Relaxed structures from a DFT study of a vacancy of Ge next to a vacancy of O in GeO2 (P42/mnm)

They can include metastable forms and reference structures, such as a clean host or a free molecule. Learned potentials proposed many of the starting structures, and made any amorphous part.

A periodic cell (Ge47O95, charge -1, net moment 1 μB), relaxed in HSE06:
142
Lattice="0 8.8155 8.5845 8.8155 0 -8.5845 0 8.8155 -8.5845" pbc="T T T"
O 7.468 7.523 -14.328
O 7.976 5.291 -12.885
O 5.271 7.971 -12.891
O 8.012 9.619 -12.913
Ge 6.654 10.978 -12.906
Ge 4.422 8.816 -11.451
O 5.796 10.142 -11.473
O 7.489 11.839 -11.473
Ge 8.801 4.413 -11.445
O 7.466 7.468 -11.446
Ge 8.814 8.817 -11.414
Ge 8.809 13.215 -11.447
O 7.949 5.265 -10.003
Ge 6.611 6.609 -10.017
O 5.271 7.953 -10.018
O 3.592 9.674 -10.032
O 7.964 9.669 -10.004
Ge 6.617 11.017 -10.021
O 5.284 12.343 -10.032
O 7.959 14.046 -10.025
O 5.746 5.763 -8.583
O 3.046 7.478 -8.598
O 7.466 7.463 -8.579
Ge 4.401 8.819 -8.59
O 5.767 10.16 -8.588
O 3.108 11.914 -8.588
O 7.472 11.867 -8.588
Ge 4.409 13.219 -8.583
O 5.711 14.514 -8.587
O 7.468 3.034 -8.544
Ge 6.442 2.375 -7.182
O 5.195 3.622 -7.151
O 3.529 5.298 -7.156
O 7.942 5.256 -7.152
O 5.264 7.956 -7.158
Ge 2.191 10.98 -7.208
Ge 6.608 11.026 -7.156
Ge 6.635 15.432 -7.202
Ge 6.604 6.621 -7.147
Ge 2.127 6.682 -7.144
O 0.858 7.952 -7.088
O 3.57 9.653 -7.146
O 7.965 9.668 -7.146
O 5.26 12.366 -7.137
O 7.98 14.063 -7.144
O 5.83 1.316 -5.79
O 7.502 2.988 -5.788
O 3.053 3.075 -5.715
Ge 4.362 4.458 -5.709
O 1.375 5.728 -5.689
O 5.746 5.764 -5.713
O 3.084 7.442 -5.692
O 7.463 7.459 -5.714
Ge 0.184 8.625 -5.652
Ge 4.411 8.806 -5.721
O 1.287 10.159 -5.747
O 5.754 10.165 -5.729
O 3.034 11.848 -5.744
O 7.463 11.88 -5.728
Ge 4.391 13.232 -5.731
O 5.777 14.592 -5.739
O 3.587 0.87 -4.307
Ge 2.208 2.203 -4.274
O 5.281 3.538 -4.324
O 7.948 5.232 -4.305
O 3.57 5.25 -4.26
Ge 2.246 6.57 -4.265
Ge 6.614 6.611 -4.27
O 5.269 7.972 -4.282
O 3.525 9.656 -4.301
O 7.943 9.693 -4.313
Ge 2.192 11.017 -4.314
Ge 6.601 11.029 -4.303
O 0.85 12.369 -4.301
O 5.25 12.377 -4.318
O 3.543 14.079 -4.294
Ge 6.614 15.439 -4.312
O 0.909 7.906 -4.192
O 3.061 3.053 -2.852
Ge 4.442 4.379 -2.851
O 7.48 7.45 -2.853
Ge 4.402 8.831 -2.86
O 1.347 10.166 -2.864
O 5.698 10.21 -2.889
O 3.056 11.871 -2.874
O 7.419 11.937 -2.89
Ge 4.429 13.204 -2.876
O 1.339 14.584 -2.859
O 5.761 14.576 -2.874
O 3.083 16.277 -2.87
O 1.361 5.74 -2.844
O 5.767 5.756 -2.847
O 3.074 7.455 -2.844
Ge 8.737 8.908 -2.806
O 7.916 9.727 -1.508
Ge 6.673 10.961 -1.451
O 3.554 14.082 -1.459
O 0.824 16.657 -1.519
Ge 2.183 2.195 -1.393
O 0.833 3.57 -1.436
O 3.56 5.252 -1.443
Ge 2.219 6.596 -1.423
Ge 6.626 6.641 -1.383
O 0.856 7.961 -1.414
O 5.242 7.984 -1.437
O 3.551 9.684 -1.418
Ge 2.207 11.023 -1.434
O 0.862 12.364 -1.437
O 5.26 12.372 -1.413
Ge 2.244 15.408 -1.427
O 1.399 1.392 -0.013
Ge 0.008 4.402 0.003
O 1.347 5.763 0.006
O 7.391 7.427 0.011
O 3.051 7.468 0.006
Ge 0.005 8.813 0.018
Ge 4.414 8.809 0.004
O 1.353 10.168 0.003
O 5.784 10.163 0.04
O 3.051 11.89 0
Ge 0.007 13.238 -0.002
Ge 4.362 13.27 -0.021
O 1.369 14.56 -0.006
O 0.868 3.585 1.432
O 3.54 5.271 1.448
Ge 2.205 6.611 1.436
O 5.22 7.947 1.436
O 0.855 7.963 1.442
O 3.559 9.694 1.431
Ge 2.196 11.03 1.436
O 0.857 12.362 1.43
Ge 0.019 4.419 2.849
Ge 4.397 8.801 2.848
O 1.337 5.778 2.871
O 3.039 7.48 2.869
Ge 0.001 8.817 2.882
O 1.361 10.17 2.87
Ge 0.008 13.219 2.864
Ge 2.179 6.647 4.302
O 0.834 7.988 4.312
O 0.843 12.361 4.302
O 1.374 10.15 5.731

A periodic cell (Ge47O95, charge -2), relaxed in HSE06:
142
Lattice="0 8.8155 8.5845 8.8155 0 -8.5845 0 8.8155 -8.5845" pbc="T T T"
O 7.417 7.417 -14.347
Ge 8.778 8.778 -14.338
O 7.959 5.269 -12.879
O 5.269 7.959 -12.879
O 7.939 9.636 -12.907
Ge 6.616 6.615 -12.843
Ge 8.813 8.813 -11.453
O 5.759 10.15 -11.453
O 7.466 11.838 -11.464
O 7.464 7.464 -11.431
Ge 4.41 8.823 -11.45
Ge 8.788 13.253 -11.408
O 7.961 5.262 -10.01
Ge 6.607 6.607 -9.987
O 5.263 7.961 -10.01
O 3.569 9.686 -10.016
O 7.954 9.663 -10.019
Ge 6.601 11.042 -10.022
O 5.253 12.355 -10.018
O 8.037 14.039 -10.007
O 7.491 3.056 -8.588
Ge 4.407 4.407 -8.581
O 5.76 5.759 -8.566
O 3.056 7.49 -8.587
O 7.462 7.462 -8.568
Ge 4.421 8.826 -8.578
O 5.758 10.159 -8.586
O 7.454 11.855 -8.576
Ge 8.792 13.23 -8.638
O 5.755 14.57 -8.517
O 7.933 0.787 -7.227
Ge 6.597 2.218 -7.171
O 5.271 3.564 -7.156
O 3.564 5.27 -7.156
Ge 2.218 6.597 -7.171
O 0.787 7.933 -7.227
O 7.958 9.67 -7.156
Ge 6.606 11.019 -7.153
O 7.957 14.137 -7.178
O 7.97 5.252 -7.144
Ge 6.615 6.614 -7.101
O 5.252 7.97 -7.144
O 3.561 9.688 -7.148
Ge 2.254 11.069 -7.148
O 5.243 12.346 -7.126
Ge 6.426 15.241 -7.085
O 1.334 10.149 -5.763
O 5.776 1.33 -5.747
O 7.486 3.022 -5.745
O 3.057 3.057 -5.742
Ge 4.431 4.431 -5.718
O 1.33 5.776 -5.747
O 5.764 5.764 -5.713
O 3.022 7.486 -5.745
O 7.469 7.469 -5.709
Ge 4.407 8.821 -5.701
Ge 8.801 8.801 -5.727
O 5.767 10.171 -5.717
O 3.047 11.862 -5.698
O 7.453 11.908 -5.733
Ge 4.368 13.183 -5.704
Ge 8.813 13.239 -5.747
O 5.705 14.52 -5.623
Ge 6.602 2.203 -4.304
O 5.241 3.501 -4.332
O 3.502 5.241 -4.332
O 7.981 5.238 -4.294
Ge 2.203 6.602 -4.304
O 0.821 7.938 -4.322
O 5.238 7.98 -4.294
O 3.542 9.673 -4.283
O 8.01 9.741 -4.321
Ge 2.174 10.989 -4.285
Ge 6.63 11.024 -4.292
O 0.858 12.357 -4.282
O 5.254 12.356 -4.278
O 3.541 14.069 -4.278
Ge 6.619 6.619 -4.133
O 3.085 3.085 -2.899
Ge 0.008 4.41 -2.865
Ge 4.489 4.488 -2.88
O 5.715 5.714 -2.946
O 1.335 5.758 -2.868
O 3.023 7.466 -2.879
O 7.527 7.527 -2.94
Ge 8.755 8.755 -2.888
O 1.326 10.141 -2.88
O 5.779 10.191 -2.868
O 3.053 11.868 -2.875
O 7.481 11.883 -2.851
Ge 4.393 13.208 -2.857
O 1.376 14.595 -2.868
O 3.068 16.296 -2.851
Ge 4.438 8.788 -2.824
O 5.758 14.573 -2.843
Ge 2.278 2.278 -1.473
O 0.87 3.569 -1.432
O 3.54 5.252 -1.433
Ge 2.226 6.601 -1.437
O 0.848 7.954 -1.435
O 5.224 8.037 -1.423
O 3.495 9.714 -1.439
O 7.967 9.654 -1.393
Ge 2.201 11.016 -1.431
Ge 6.608 11.014 -1.431
O 0.899 12.31 -1.439
O 5.266 12.377 -1.428
O 3.562 14.081 -1.428
Ge 2.199 15.423 -1.431
O 0.839 16.782 -1.393
Ge 4.415 8.792 -0.054
Ge 0.183 0.183 -0.035
O 1.428 1.428 -0.011
O 3.094 3.093 -0.001
Ge 0.011 4.421 0.006
Ge 4.486 4.485 -0.007
O 1.344 5.758 -0.001
O 3.04 7.454 0.009
Ge 0.001 8.817 -0.003
O 1.345 10.16 0.016
O 5.747 10.207 0
O 3.065 11.88 0.015
O 1.391 14.562 0
O 0.873 3.561 1.437
Ge 2.204 6.606 1.431
O 0.855 7.958 1.428
O 5.322 7.956 1.407
O 3.576 9.646 1.409
Ge 2.207 11.022 1.426
O 0.831 12.391 1.409
O 3.531 5.243 1.459
Ge 4.424 8.813 2.838
O 1.356 10.172 2.842
Ge 0.006 4.407 2.884
O 1.356 5.767 2.867
O 3.093 7.453 2.851
Ge 2.209 6.629 4.292
O 0.926 8.01 4.263
O 3.566 9.665 4.275
Ge 2.202 11.017 4.283
O 0.85 12.381 4.275
O 1.362 10.177 5.738

A periodic cell (Ge47O95, charge -1, net moment 1 μB), relaxed in DD-r2SCAN (24.9% exact exchange):
142
Lattice="0 8.7384 8.5328 8.7384 0 -8.5328 0 8.7384 -8.5328" pbc="T T T"
O 7.403 7.462 -14.243
O 7.904 5.248 -12.81
O 5.227 7.897 -12.814
O 7.937 9.539 -12.835
Ge 6.595 10.882 -12.828
Ge 8.725 4.373 -11.379
O 7.403 7.404 -11.38
Ge 4.382 8.739 -11.384
O 5.742 10.05 -11.404
O 7.426 11.738 -11.404
Ge 8.733 13.1 -11.38
Ge 8.737 8.739 -11.349
Ge 6.553 6.55 -9.958
O 5.228 7.881 -9.959
O 3.557 9.591 -9.973
Ge 6.56 10.919 -9.962
O 5.239 12.233 -9.972
O 7.888 13.927 -9.966
O 7.877 5.22 -9.944
O 7.892 9.585 -9.946
O 7.405 3.011 -8.493
O 5.694 5.709 -8.533
O 3.024 7.412 -8.549
O 7.404 7.399 -8.529
Ge 4.362 8.741 -8.54
O 5.714 10.067 -8.538
O 3.08 11.809 -8.539
O 7.41 11.765 -8.538
Ge 4.37 13.102 -8.534
O 5.662 14.387 -8.538
Ge 2.168 10.881 -7.168
Ge 6.579 15.3 -7.161
Ge 6.39 2.348 -7.14
O 5.152 3.586 -7.108
O 7.871 5.211 -7.11
O 3.495 5.253 -7.115
Ge 2.113 6.618 -7.105
Ge 6.548 6.561 -7.105
O 5.221 7.883 -7.117
O 3.535 9.57 -7.104
O 7.893 9.585 -7.104
Ge 6.55 10.928 -7.114
O 5.216 12.254 -7.098
O 7.908 13.942 -7.103
O 0.855 7.876 -7.043
O 5.777 1.3 -5.757
O 7.44 2.963 -5.756
O 3.029 3.049 -5.682
Ge 4.325 4.417 -5.676
O 1.362 5.673 -5.657
O 5.694 5.71 -5.681
O 3.061 7.378 -5.66
O 7.401 7.395 -5.681
Ge 4.373 8.729 -5.689
O 1.271 10.069 -5.715
O 5.7 10.073 -5.696
O 3.01 11.747 -5.712
O 7.4 11.778 -5.695
Ge 4.352 13.116 -5.7
O 5.723 14.46 -5.707
Ge 0.178 8.553 -5.624
O 3.554 0.864 -4.284
O 5.239 3.501 -4.3
O 7.876 5.187 -4.282
O 5.226 7.899 -4.259
O 3.49 9.572 -4.279
O 7.871 9.609 -4.289
Ge 2.174 10.921 -4.29
Ge 6.543 10.933 -4.279
O 0.846 12.257 -4.277
O 5.206 12.266 -4.295
O 3.51 13.958 -4.271
Ge 6.555 15.301 -4.289
Ge 2.189 2.183 -4.249
O 3.537 5.205 -4.236
Ge 2.225 6.513 -4.243
Ge 6.557 6.552 -4.246
O 0.901 7.835 -4.173
O 5.643 10.118 -2.875
O 3.033 11.769 -2.858
O 7.355 11.836 -2.877
Ge 4.39 13.087 -2.862
O 5.708 14.443 -2.858
O 3.057 16.136 -2.853
O 3.037 3.027 -2.836
Ge 4.403 4.34 -2.835
O 1.346 5.687 -2.829
O 5.715 5.703 -2.831
O 3.049 7.392 -2.829
O 7.421 7.386 -2.838
Ge 4.364 8.752 -2.846
Ge 8.659 8.83 -2.79
O 1.333 10.074 -2.849
O 1.326 14.451 -2.843
O 7.839 9.649 -1.508
O 3.524 13.957 -1.452
O 0.823 16.518 -1.502
Ge 2.161 2.171 -1.386
O 0.828 3.534 -1.431
O 3.526 5.209 -1.435
Ge 2.199 6.539 -1.416
Ge 6.571 6.586 -1.376
O 0.851 7.887 -1.408
O 5.2 7.91 -1.431
O 3.518 9.601 -1.412
Ge 2.188 10.925 -1.427
Ge 6.605 10.873 -1.445
O 0.857 12.251 -1.43
O 5.219 12.258 -1.406
Ge 2.226 15.269 -1.42
O 1.382 1.372 -0.016
Ge 0.009 4.361 0.001
O 1.332 5.71 0.004
O 3.026 7.405 0.003
O 7.331 7.368 0.009
Ge 0.005 8.735 0.016
Ge 4.376 8.73 0.001
O 1.339 10.075 0.001
O 5.729 10.071 0.039
O 3.028 11.787 -0.001
Ge 0.005 13.121 -0.004
Ge 4.326 13.151 -0.021
O 1.355 14.427 -0.01
O 0.864 3.55 1.421
O 3.507 5.227 1.436
Ge 2.185 6.553 1.425
O 0.849 7.89 1.432
O 5.176 7.872 1.426
O 3.526 9.61 1.421
Ge 2.177 10.931 1.426
O 0.852 12.25 1.419
Ge 0.019 4.377 2.83
Ge 4.36 8.722 2.829
Ge 0.008 13.103 2.845
O 1.323 5.723 2.852
O 3.015 7.416 2.851
Ge 0.001 8.739 2.864
O 1.346 10.076 2.851
Ge 2.16 6.585 4.274
O 0.83 7.914 4.285
O 0.838 12.248 4.274
O 1.359 10.056 5.693

A periodic cell (Ge47O95, charge -2), relaxed in DD-r2SCAN (24.9% exact exchange):
142
Lattice="0 8.7384 8.5328 8.7384 0 -8.5328 0 8.7384 -8.5328" pbc="T T T"
O 7.355 7.355 -14.259
Ge 8.699 8.699 -14.251
Ge 6.555 6.555 -12.768
O 7.865 9.553 -12.828
O 7.398 7.399 -11.363
Ge 4.369 8.744 -11.381
Ge 8.733 8.733 -11.384
O 5.704 10.056 -11.384
O 7.401 11.737 -11.395
Ge 8.704 13.14 -11.34
O 7.886 5.216 -9.951
O 5.216 7.887 -9.951
O 3.532 9.601 -9.956
O 7.879 9.579 -9.959
Ge 6.542 10.943 -9.962
O 5.205 12.239 -9.958
Ge 6.547 6.547 -9.927
O 7.959 13.922 -9.946
Ge 8.71 13.116 -8.587
O 7.424 3.029 -8.536
Ge 4.367 4.367 -8.529
O 5.704 5.705 -8.514
O 3.029 7.425 -8.536
O 7.397 7.397 -8.516
Ge 4.379 8.746 -8.527
Ge 8.737 8.737 -8.535
O 5.703 10.065 -8.534
O 7.389 11.753 -8.524
O 5.697 14.436 -8.462
O 7.857 0.779 -7.184
O 0.779 7.858 -7.184
Ge 6.536 2.195 -7.128
O 5.224 3.528 -7.113
O 3.528 5.225 -7.113
O 7.894 5.206 -7.101
Ge 2.194 6.537 -7.128
Ge 6.554 6.554 -7.058
O 5.206 7.895 -7.101
O 3.525 9.603 -7.105
O 7.884 9.587 -7.113
Ge 6.546 10.921 -7.111
Ge 2.231 10.97 -7.105
O 5.196 12.233 -7.083
O 7.884 14.016 -7.135
Ge 6.372 15.111 -7.047
O 5.72 1.313 -5.712
O 3.03 3.031 -5.709
O 7.421 2.995 -5.711
Ge 4.388 4.389 -5.684
O 1.313 5.721 -5.712
O 5.708 5.708 -5.679
O 2.995 7.421 -5.711
O 7.404 7.404 -5.675
Ge 4.366 8.741 -5.667
Ge 8.723 8.723 -5.692
O 1.316 10.054 -5.728
O 5.711 10.077 -5.684
O 3.019 11.758 -5.663
O 7.388 11.805 -5.7
Ge 4.329 13.068 -5.671
Ge 8.735 13.12 -5.713
O 5.653 14.392 -5.594
Ge 6.543 2.182 -4.277
O 5.194 3.465 -4.306
O 3.464 5.194 -4.306
O 7.904 5.194 -4.271
Ge 2.181 6.543 -4.277
O 0.814 7.865 -4.295
O 5.193 7.905 -4.271
O 3.507 9.588 -4.257
O 7.936 9.658 -4.296
Ge 2.153 10.892 -4.258
Ge 6.568 10.926 -4.268
O 0.849 12.246 -4.257
O 5.208 12.245 -4.253
O 3.506 13.947 -4.253
O 7.884 13.961 -4.269
O 5.222 16.623 -4.269
Ge 6.558 6.559 -4.107
O 3.056 3.056 -2.881
Ge 4.44 4.441 -2.861
O 1.317 5.704 -2.851
O 5.657 5.657 -2.932
O 2.998 7.401 -2.862
O 7.465 7.465 -2.93
Ge 8.684 8.685 -2.87
O 1.31 10.049 -2.862
O 5.723 10.097 -2.852
O 3.027 11.766 -2.857
O 1.358 14.462 -2.852
Ge 0.005 4.369 -2.848
Ge 4.401 8.704 -2.807
O 7.415 11.779 -2.834
Ge 4.353 13.092 -2.84
O 5.702 14.441 -2.827
O 3.04 16.154 -2.834
Ge 2.254 2.254 -1.462
O 0.862 3.532 -1.423
O 3.5 5.205 -1.425
Ge 2.204 6.543 -1.429
O 0.84 7.88 -1.426
O 5.183 7.96 -1.414
O 3.463 9.626 -1.432
O 7.892 9.571 -1.384
Ge 2.179 10.918 -1.424
Ge 6.546 10.915 -1.423
O 0.887 12.202 -1.432
O 5.221 12.265 -1.419
O 3.526 13.96 -1.419
Ge 2.176 15.284 -1.423
O 0.832 16.631 -1.384
Ge 4.377 8.711 -0.055
Ge 0.174 0.174 -0.035
O 1.41 1.411 -0.01
O 3.066 3.067 -0.001
Ge 0.007 4.38 0.006
Ge 4.439 4.44 -0.01
O 1.326 5.704 -0.001
O 3.014 7.39 0.009
O 1.328 10.067 0.014
O 5.69 10.114 0
O 3.038 11.777 0.013
O 1.375 14.429 0
O 0.864 3.525 1.428
O 3.494 5.196 1.449
Ge 2.182 6.546 1.422
O 0.848 7.885 1.419
O 5.278 7.885 1.398
O 3.539 9.563 1.4
Ge 2.184 10.923 1.415
O 0.824 12.278 1.4
O 1.338 5.712 2.849
O 3.067 7.388 2.833
Ge 4.381 8.736 2.82
O 1.34 10.078 2.824
Ge 0.002 4.367 2.866
O 0.919 7.936 4.237
O 3.528 9.582 4.25
O 0.843 12.267 4.25
Ge 2.187 6.568 4.265
Ge 2.18 10.919 4.255
O 1.343 10.082 5.703

A periodic cell (Ge47O95, charge -1, net moment 1 μB), relaxed in r2SCAN:
142
Lattice="0 8.8232 8.6103 8.8232 0 -8.6103 0 8.8232 -8.6103" pbc="T T T"
O 7.478 7.532 -14.378
O 8.015 9.63 -12.952
O 7.982 5.296 -12.926
O 5.279 7.976 -12.933
Ge 6.658 10.988 -12.946
Ge 8.811 4.415 -11.481
O 7.475 7.475 -11.483
Ge 4.42 8.822 -11.489
O 5.796 10.149 -11.508
O 7.496 11.85 -11.508
Ge 8.822 8.824 -11.449
O 5.277 7.962 -10.052
O 3.589 9.682 -10.06
Ge 6.623 11.023 -10.053
O 5.291 12.355 -10.062
O 7.963 14.057 -10.059
O 7.956 5.269 -10.036
Ge 6.614 6.615 -10.049
O 7.97 9.675 -10.033
O 7.475 3.038 -8.575
O 5.748 5.77 -8.612
O 3.065 7.471 -8.62
O 7.474 7.47 -8.607
Ge 4.402 8.817 -8.617
O 5.769 10.165 -8.614
O 3.113 11.918 -8.617
O 7.48 11.876 -8.614
Ge 4.415 13.231 -8.611
O 5.727 14.533 -8.617
Ge 6.446 2.377 -7.208
O 5.196 3.626 -7.182
O 3.52 5.302 -7.179
O 7.948 5.26 -7.178
Ge 6.61 6.625 -7.172
Ge 2.132 6.69 -7.176
O 5.272 7.964 -7.178
O 3.568 9.663 -7.171
O 7.971 9.674 -7.163
Ge 2.199 10.997 -7.225
Ge 6.616 11.029 -7.178
O 5.271 12.375 -7.163
O 7.983 14.077 -7.171
Ge 6.649 15.446 -7.225
O 0.852 7.97 -7.125
O 5.832 1.313 -5.811
O 7.509 2.99 -5.811
O 1.29 10.168 -5.768
O 3.042 11.86 -5.76
O 5.786 14.603 -5.76
O 3.056 3.075 -5.736
Ge 4.365 4.458 -5.733
O 1.369 5.738 -5.714
O 5.747 5.766 -5.736
O 3.084 7.453 -5.714
O 7.469 7.462 -5.732
Ge 0.182 8.64 -5.675
Ge 4.415 8.815 -5.74
Ge 8.822 8.823 -5.704
O 5.759 10.17 -5.745
O 7.475 11.886 -5.745
Ge 4.406 13.24 -5.747
O 3.59 0.872 -4.324
Ge 2.209 2.204 -4.289
O 5.286 3.537 -4.342
O 7.95 5.232 -4.324
O 3.569 5.254 -4.279
Ge 2.246 6.577 -4.284
Ge 6.618 6.613 -4.289
O 5.272 7.974 -4.298
O 3.526 9.664 -4.316
O 7.959 9.686 -4.302
Ge 2.195 11.026 -4.326
Ge 6.62 11.025 -4.313
O 0.846 12.367 -4.323
O 5.26 12.385 -4.327
O 3.552 14.094 -4.316
Ge 6.619 15.45 -4.326
O 0.908 7.914 -4.211
O 3.068 3.056 -2.862
Ge 4.443 4.379 -2.864
O 1.362 5.744 -2.856
O 5.766 5.754 -2.862
O 7.48 7.45 -2.863
O 3.079 7.461 -2.856
Ge 4.407 8.835 -2.871
O 1.347 10.17 -2.873
O 5.701 10.215 -2.897
O 3.056 11.881 -2.884
O 7.431 11.945 -2.897
Ge 0.001 13.226 -2.879
Ge 4.421 13.224 -2.882
O 1.351 14.563 -2.89
O 5.765 14.589 -2.884
O 3.082 16.295 -2.89
Ge 8.784 8.862 -2.765
O 7.916 9.73 -1.502
Ge 6.669 10.976 -1.458
O 3.536 14.109 -1.468
O 0.883 16.763 -1.473
Ge 2.187 2.188 -1.401
O 0.839 3.569 -1.441
O 3.565 5.258 -1.447
Ge 2.221 6.602 -1.43
Ge 6.634 6.635 -1.401
O 0.858 7.964 -1.419
O 5.253 7.983 -1.441
O 3.553 9.69 -1.426
Ge 2.208 11.032 -1.439
O 0.86 12.368 -1.442
O 5.26 12.385 -1.42
Ge 2.177 15.468 -1.445
O 1.374 1.404 -0.005
Ge 0.008 4.406 0
O 1.349 5.765 0.003
O 7.418 7.449 -0.005
O 3.057 7.473 0.003
Ge 0.006 8.817 0.022
Ge 4.416 8.814 0
O 1.353 10.172 0.003
O 5.784 10.171 0.036
O 3.052 11.898 -0.002
Ge 0.005 13.244 -0.007
Ge 4.35 13.295 -0.032
O 1.352 14.58 -0.01
O 0.873 3.585 1.431
O 3.549 5.274 1.448
Ge 2.207 6.616 1.437
O 5.237 7.949 1.431
O 3.562 9.698 1.433
Ge 2.197 11.036 1.439
O 0.859 12.374 1.432
O 0.856 7.966 1.45
Ge 0.018 4.419 2.853
O 1.341 5.773 2.871
O 3.05 7.482 2.871
Ge 4.403 8.805 2.853
O 1.36 10.176 2.878
Ge 0.007 13.231 2.871
Ge 2.182 6.64 4.308
O 0.844 7.979 4.322
O 0.848 12.373 4.313
O 1.372 10.166 5.747

A periodic cell (Ge47O95, charge -2), relaxed in r2SCAN:
142
Lattice="0 8.8232 8.6103 8.8232 0 -8.6103 0 8.8232 -8.6103" pbc="T T T"
O 7.424 7.425 -14.389
Ge 8.782 8.783 -14.381
Ge 6.618 6.619 -12.884
O 7.941 9.644 -12.945
O 7.469 7.469 -11.467
Ge 4.411 8.829 -11.485
Ge 8.818 8.819 -11.488
O 5.76 10.156 -11.487
O 7.471 11.849 -11.498
Ge 8.79 13.266 -11.442
Ge 6.605 11.049 -10.052
O 7.964 5.266 -10.041
Ge 6.61 6.611 -10.018
O 5.266 7.965 -10.041
O 3.567 9.692 -10.047
O 7.957 9.671 -10.049
O 5.255 12.362 -10.048
O 8.034 14.057 -10.038
Ge 8.795 13.243 -8.667
O 7.495 3.058 -8.614
O 5.761 5.761 -8.592
O 3.058 7.495 -8.614
O 7.467 7.468 -8.593
Ge 4.422 8.831 -8.604
Ge 8.822 8.822 -8.613
O 5.76 10.164 -8.612
O 7.459 11.865 -8.602
O 5.76 14.584 -8.555
O 7.933 0.786 -7.249
Ge 6.6 2.217 -7.193
O 5.274 3.564 -7.178
O 3.564 5.274 -7.178
O 7.973 5.256 -7.165
Ge 2.217 6.6 -7.193
O 0.785 7.933 -7.249
O 5.255 7.973 -7.165
O 3.56 9.695 -7.17
O 7.962 9.678 -7.178
Ge 6.609 11.027 -7.176
Ge 2.252 11.076 -7.171
O 7.962 14.15 -7.203
Ge 6.618 6.618 -7.121
O 5.246 12.355 -7.149
Ge 6.431 15.255 -7.115
O 5.777 1.328 -5.764
O 7.492 3.023 -5.762
O 3.058 3.059 -5.76
O 1.328 5.778 -5.764
O 3.023 7.492 -5.762
O 1.33 10.154 -5.781
O 7.458 11.918 -5.752
Ge 8.82 13.248 -5.765
Ge 4.431 4.432 -5.736
O 5.765 5.766 -5.729
O 7.474 7.474 -5.724
Ge 4.408 8.827 -5.718
Ge 8.807 8.808 -5.745
O 5.768 10.177 -5.735
O 3.048 11.872 -5.716
Ge 4.371 13.194 -5.723
O 5.709 14.532 -5.646
Ge 6.606 2.203 -4.317
O 5.245 3.502 -4.345
O 3.502 5.245 -4.345
O 7.982 5.243 -4.307
Ge 2.203 6.607 -4.317
O 0.82 7.942 -4.334
O 5.242 7.983 -4.307
O 3.542 9.68 -4.295
O 8.013 9.748 -4.335
Ge 2.173 10.997 -4.298
Ge 6.632 11.032 -4.306
O 0.856 12.366 -4.295
O 5.257 12.364 -4.293
O 3.54 14.081 -4.292
O 7.962 14.095 -4.308
O 5.271 16.786 -4.308
Ge 6.621 6.622 -4.143
O 3.086 3.086 -2.907
Ge 0.005 4.412 -2.874
Ge 4.491 4.491 -2.888
O 5.72 5.721 -2.942
O 1.333 5.76 -2.877
O 3.025 7.472 -2.888
O 7.528 7.529 -2.939
Ge 8.76 8.76 -2.897
O 1.324 10.147 -2.889
O 5.781 10.195 -2.877
O 3.054 11.878 -2.884
O 7.486 11.892 -2.86
Ge 4.395 13.219 -2.867
O 1.371 14.604 -2.877
O 5.758 14.582 -2.853
O 3.068 16.31 -2.86
Ge 4.442 8.791 -2.831
Ge 2.276 2.276 -1.477
O 0.869 3.568 -1.436
O 3.538 5.255 -1.438
Ge 2.225 6.605 -1.442
O 0.847 7.958 -1.439
O 5.233 8.034 -1.427
O 3.496 9.719 -1.445
O 7.968 9.661 -1.398
Ge 2.201 11.024 -1.437
Ge 6.61 11.022 -1.436
O 0.896 12.32 -1.445
O 5.269 12.385 -1.433
O 3.562 14.093 -1.433
Ge 2.199 15.434 -1.436
O 0.837 16.791 -1.398
Ge 4.419 8.796 -0.056
Ge 0.174 0.175 -0.035
O 1.423 1.424 -0.011
O 3.095 3.095 -0.002
Ge 0.007 4.422 0.006
Ge 4.487 4.487 -0.008
O 1.341 5.76 -0.001
O 3.042 7.46 0.008
O 1.342 10.166 0.015
O 5.746 10.214 -0.001
O 3.066 11.89 0.014
Ge 4.409 13.233 0.003
O 1.39 14.569 -0.001
O 0.871 3.561 1.44
Ge 2.203 6.61 1.435
O 0.854 7.962 1.432
O 5.326 7.962 1.407
O 3.575 9.654 1.412
Ge 2.206 11.029 1.43
O 0.83 12.399 1.412
O 3.531 5.247 1.461
Ge 4.424 8.82 2.846
Ge 0.003 4.409 2.892
O 1.353 5.769 2.875
O 3.094 7.459 2.858
O 1.354 10.177 2.85
Ge 2.208 6.633 4.304
O 0.924 8.013 4.276
O 3.564 9.674 4.288
Ge 2.201 11.025 4.296
O 0.85 12.388 4.288
O 1.358 10.181 5.755
